Relaxed surfaces of Ag2ZnSiS4 (Pc)

Miller indices refer to the conventional cell with roughly a = 6.4 Å, b = 6.6 Å, c = 10.1 Å, beta = 128.9°. A slab's termination, or an adsorbate's site, needn't be the most stable one. Unless it was free, the lattice is the bulk crystal's, which may come from another functional.

A (010) slab (8 Ag, 16 S, 4 Si and 4 Zn atoms), relaxed in r2SCAN:
32
Lattice="6.4263 0 0 -0.0596 7.9207 0 0 0 25.4138" pbc="T T F"
S 3.733 6.241 7.025
S 4.088 1.81 7.302
Ag 6.01 5.916 7.836
S 1.119 0.068 7.924
Si 3.283 0.01 8.146
Zn 6.205 1.884 8.059
Ag 3.34 4.077 8.297
S 0.741 3.863 8.661
S 3.825 7.895 10.233
Ag 0.018 0 10.277
Si 0.028 4.025 10.68
S 4.321 4.119 10.726
Ag 3.135 2.024 11.52
S 0.861 5.805 11.501
Zn 3.214 6.024 11.463
S 0.629 2.224 11.67
S 3.812 6.184 13.744
S 4.104 1.844 13.913
Ag 6.319 5.985 13.894
Zn 0.03 2.064 13.95
Si 3.271 0.065 14.734
S 1.137 0.159 14.688
Ag 3.201 3.96 15.137
S 0.642 3.934 15.181
S 3.925 7.824 16.753
Ag 0.156 0.117 17.117
Si 0.04 3.97 17.268
Zn 2.962 5.844 17.355
S 4.302 4.029 17.489
Ag 2.827 1.955 17.578
S 0.845 5.77 18.112
S 0.55 2.281 18.388

A (011) slab (12 Ag, 24 S, 6 Si and 6 Zn atoms), relaxed in r2SCAN with the first 16 atoms held:
48
Lattice="6.4263 0 0 -0.0596 10.2793 0 0 0 28.5715" pbc="T T F"
Ag 3.241 4.659 12.248
S 0.703 4.724 12.423
Zn 0.042 2.509 12.661
S 4.134 2.314 12.811
Zn 3.226 8.185 13.309
S 0.891 8.001 13.472
Si 0.046 6.097 13.929
S 4.341 6.244 13.94
S 1.157 1.526 14.449
Si 3.289 1.509 14.595
S 3.853 9.768 14.935
Ag 6.353 9.677 15.182
S 0.67 5.385 15.849
Ag 3.17 5.125 15.892
S 3.946 2.73 16.226
Ag 0.058 2.89 16.323
S 0.598 0.577 7.287
S 4.111 8.271 7.707
Ag 2.971 0.173 7.861
S 0.865 3.852 8.247
Zn 6.202 8.978 8.275
S 4.331 2.132 8.623
Si 0.062 1.973 8.817
Zn 2.989 3.928 8.966
S 1.124 7.505 9.341
Si 3.249 7.652 9.552
S 3.945 5.67 9.997
Ag 0.011 5.352 10.128
S 0.638 1.22 10.728
Ag 3.187 1.134 10.764
S 3.864 8.931 11.135
Ag -0.01 8.88 11.261
S 0.715 8.851 17.416
Ag 3.242 8.767 17.456
Zn 0.047 6.661 17.831
S 4.14 6.418 17.878
S 1.033 1.841 18.385
Zn 3.353 2.074 18.441
S 4.476 0.127 18.993
Si 0.136 10.241 18.983
Ag 6.273 3.679 19.554
S 1.15 5.766 19.642
Si 3.314 5.627 19.732
S 3.885 3.599 20.056
Ag 3.119 8.834 20.548
Ag 6.005 7.677 20.949
S 0.829 9.76 20.885
S 3.878 6.656 21.467

A (032) slab (24 Ag, 48 S, 12 Si and 12 Zn atoms), relaxed in r2SCAN with the first 48 atoms held:
96
Lattice="6.4263 0 0 -0.1787 27.1356 0 0 0 27.6363" pbc="T T F"
Ag 6.353 3.595 11.016
Si -0.014 10.41 11.031
Zn -0.077 17.22 11.03
Ag 3.122 19.409 11.025
S 4.281 10.553 11.069
S 4.015 17.001 11.141
S 0.584 19.441 11.209
S 1.038 15.922 12.604
S 3.886 6.674 12.662
S 3.794 13.83 12.703
Si 3.169 15.878 12.745
Zn 3.106 22.676 12.722
Ag -0.002 6.813 12.787
Ag 3.11 9.09 12.779
S 0.61 9.353 12.785
S 0.772 22.465 12.849
Zn 0.042 0.185 12.943
Ag 3.241 2.374 12.937
Ag 6.294 13.695 12.928
Si -0.074 20.51 12.943
S 4.222 20.653 12.981
S 0.703 2.405 13.121
S 3.955 27.101 13.054
S 0.979 26.022 14.516
Zn 3.226 5.64 14.635
S 3.827 16.774 14.574
S 3.734 23.93 14.615
Ag -0.062 16.913 14.699
Ag 3.051 19.19 14.692
S 0.551 19.453 14.697
Si 3.11 25.978 14.657
S 0.891 5.429 14.761
Ag 3.181 12.473 14.85
Ag 6.234 23.795 14.841
Si 0.046 3.474 14.856
S 4.341 3.617 14.894
Zn -0.017 10.284 14.855
S 4.074 10.065 14.966
S 0.643 12.505 15.034
S 1.098 8.986 16.428
S 3.853 6.894 16.527
Zn 3.166 15.74 16.547
S 3.767 26.874 16.486
Ag 3.17 2.154 16.604
S 0.67 2.417 16.61
Si 3.229 8.942 16.57
Ag -0.121 27.013 16.611
S 0.831 15.529 16.674
S 3.915 23.721 7.249
S 0.364 26.373 7.343
Ag 2.729 25.817 7.822
Zn 6.005 24.321 7.899
S 0.922 22.654 8.632
S 3.548 20.601 8.785
S 0.786 2.279 8.933
Si 3.083 22.627 8.901
S 4.268 0.478 8.957
Si 0.004 0.316 9.101
S 4.085 6.761 9.157
S 0.533 9.373 9.246
Ag 5.851 20.853 9.517
Zn 2.928 2.19 9.565
Zn 6.177 7.345 9.816
Ag 2.915 8.897 9.759
S 1.108 5.74 10.639
S 3.686 23.697 10.696
Si 3.234 5.782 10.845
S 0.724 12.383 10.814
Ag 6.256 23.701 10.77
S 0.42 26.352 10.84
S 3.885 3.743 10.876
Ag 2.979 26.18 10.85
Zn 2.863 12.296 11.401
Ag 6.212 6.971 16.293
Si -0.001 13.561 16.833
S 4.281 13.714 16.811
Zn -0.077 20.415 16.84
S 3.996 20.208 16.876
S 0.591 22.677 16.949
Ag 3.146 22.626 17.022
Ag 2.957 11.93 18.033
Zn 2.933 25.371 17.997
Ag 6.003 10.535 18.107
Ag 6.105 17.219 18.076
S 3.709 16.975 18.419
S 3.771 9.631 18.47
Si 3.18 19.032 18.522
S 1.016 19.23 18.49
S 0.655 12.678 18.597
S 0.805 25.757 18.608
Si 0.034 23.77 18.747
S 4.295 23.883 18.98
Ag 2.927 21.93 20.042
Ag 5.858 20.85 20.164
S 3.782 19.652 20.437
S 0.697 22.888 20.519

A (10-2) slab (12 Ag, 24 S, 6 Si and 6 Zn atoms), relaxed in r2SCAN with the first 16 atoms held:
48
Lattice="6.5518 0 0 0 10.2374 0 0 0 28.3741" pbc="T T F"
S 5.244 0.584 12.172
S 1.308 5.703 12.172
Zn 2.058 3.529 12.511
Zn 4.494 8.648 12.511
S 4.321 3.784 13.113
S 2.231 8.903 13.113
Si 5.347 2.017 13.753
Si 1.205 7.136 13.753
S 0.829 2.51 14.2
S 5.722 7.628 14.2
Ag 2.099 0.425 14.903
Ag 4.453 5.544 14.903
S 4.485 1.192 15.521
S 2.067 6.311 15.521
Ag 1.006 4.07 16.202
Ag 5.546 9.189 16.202
S 1.269 1.641 7.187
S 5.283 6.759 7.187
S 2.185 4.819 8.032
S 4.367 9.938 8.032
Zn 4.455 4.918 8.145
Zn 2.096 10.037 8.145
Si 1.261 3.035 8.725
Si 5.291 8.154 8.725
S 5.76 3.477 9.32
S 0.792 8.595 9.32
Ag 4.469 1.37 9.841
Ag 2.083 6.489 9.841
S 2.127 2.265 10.566
S 4.425 7.383 10.566
Ag 0.982 0.081 11.123
Ag 5.57 5.2 11.123
S 5.23 4.682 17.217
S 1.322 9.801 17.217
Zn 4.496 2.469 17.43
Zn 2.055 7.587 17.43
S 2.211 2.746 18.088
S 4.341 7.865 18.088
Si 1.243 0.98 18.815
Si 5.309 6.099 18.815
S 5.691 1.375 19.198
S 0.861 6.494 19.198
Ag 2.491 4.564 19.704
Ag 4.061 9.683 19.704
Ag 5.355 3.398 20.383
Ag 1.197 8.517 20.383
S 2.034 0.479 20.725
S 4.517 5.598 20.725
